Relaxed structures from a DFT study of the aqueous cleavage of the Si-O bond of Si(CH3)3-OCH2CH3 by water; 3 further explicit waters

They can include metastable forms and fragments. Learned potentials proposed many of the starting structures.

The reactants' complex (5 C, 22 H, 5 O and 1 Si atoms, singlet), relaxed in B3LYP-D4 in a continuum of water:
33
pbc="F F F"
C -1.069 -0.314 2.578
C -0.957 -1.041 1.25
O -0.116 -0.327 0.32
Si 1.494 -0.752 0.012
C 2.439 -0.806 1.618
C 2.119 0.586 -1.118
C 1.506 -2.421 -0.819
O -0.915 2.371 0.14
O -1.701 -0.084 -2.008
O -0.645 2.467 -2.618
O -3.504 1.393 -0.471
H -1.739 -0.873 3.251
H -1.486 0.696 2.44
H -0.087 -0.224 3.066
H -1.947 -1.137 0.778
H -0.565 -2.061 1.396
H 2.428 0.174 2.122
H 3.491 -1.08 1.425
H 2.017 -1.554 2.308
H 1.553 0.604 -2.063
H 2.038 1.578 -0.647
H 3.18 0.407 -1.36
H 2.54 -2.724 -1.055
H 0.934 -2.397 -1.76
H 1.069 -3.197 -0.169
H -1.877 2.188 0.063
H -1.11 -0.249 -1.242
H -0.539 1.473 0.269
H -1.329 0.737 -2.4
H 0.292 2.413 -2.86
H -0.647 2.545 -1.632
H -2.983 0.774 -1.037
H -3.885 0.836 0.224

The products' complex (5 C, 22 H, 5 O and 1 Si atoms, singlet), relaxed in B3LYP-D4 in a continuum of water:
33
pbc="F F F"
C 1.021 -3.283 -0.978
C 0.686 -2.693 0.377
O -0.596 -2.054 0.319
Si 0.739 1.214 -0.81
C 0.315 2.832 -1.632
C 2.272 0.455 -1.557
C 0.96 1.427 1.033
O -1.189 -0.999 2.756
O -2.837 1.108 2.206
O -0.58 0.213 -1.098
O -3.012 1.25 -0.515
H 0.275 -4.038 -1.275
H 1.051 -2.5 -1.752
H 2.009 -3.769 -0.945
H 1.453 -1.955 0.676
H 0.666 -3.482 1.15
H -0.596 3.273 -1.196
H 0.146 2.695 -2.713
H 1.137 3.556 -1.506
H 3.142 1.118 -1.41
H 2.149 0.288 -2.639
H 2.502 -0.514 -1.085
H 0.053 1.847 1.496
H 1.176 0.461 1.518
H 1.801 2.109 1.246
H -0.362 -0.631 3.103
H -0.817 -1.696 1.216
H -2.454 1.952 2.49
H -1.761 -0.209 2.573
H -0.586 -0.658 -0.611
H -2.146 0.85 -0.791
H -2.922 1.185 1.22
H -3.691 0.653 -0.865

A reactant or product on its own (5 C, 14 H, 1 O and 1 Si atoms, singlet), relaxed in B3LYP-D4 in a continuum of water:
21
pbc="F F F"
C 1.406 -0.232 2.805
C 0.368 0.204 1.788
O 0.7 -0.322 0.5
Si -0.225 -0.066 -0.876
C -1.938 -0.764 -0.615
C 0.677 -0.969 -2.232
C -0.325 1.767 -1.225
H 1.447 -1.331 2.877
H 2.407 0.135 2.526
H 1.155 0.169 3.799
H -0.634 -0.153 2.089
H 0.321 1.307 1.739
H -2.546 -0.631 -1.526
H -1.899 -1.842 -0.386
H -2.458 -0.256 0.214
H 0.754 -2.046 -2.009
H 1.696 -0.571 -2.365
H 0.141 -0.857 -3.189
H 0.679 2.203 -1.358
H -0.9 1.949 -2.149
H -0.827 2.306 -0.405
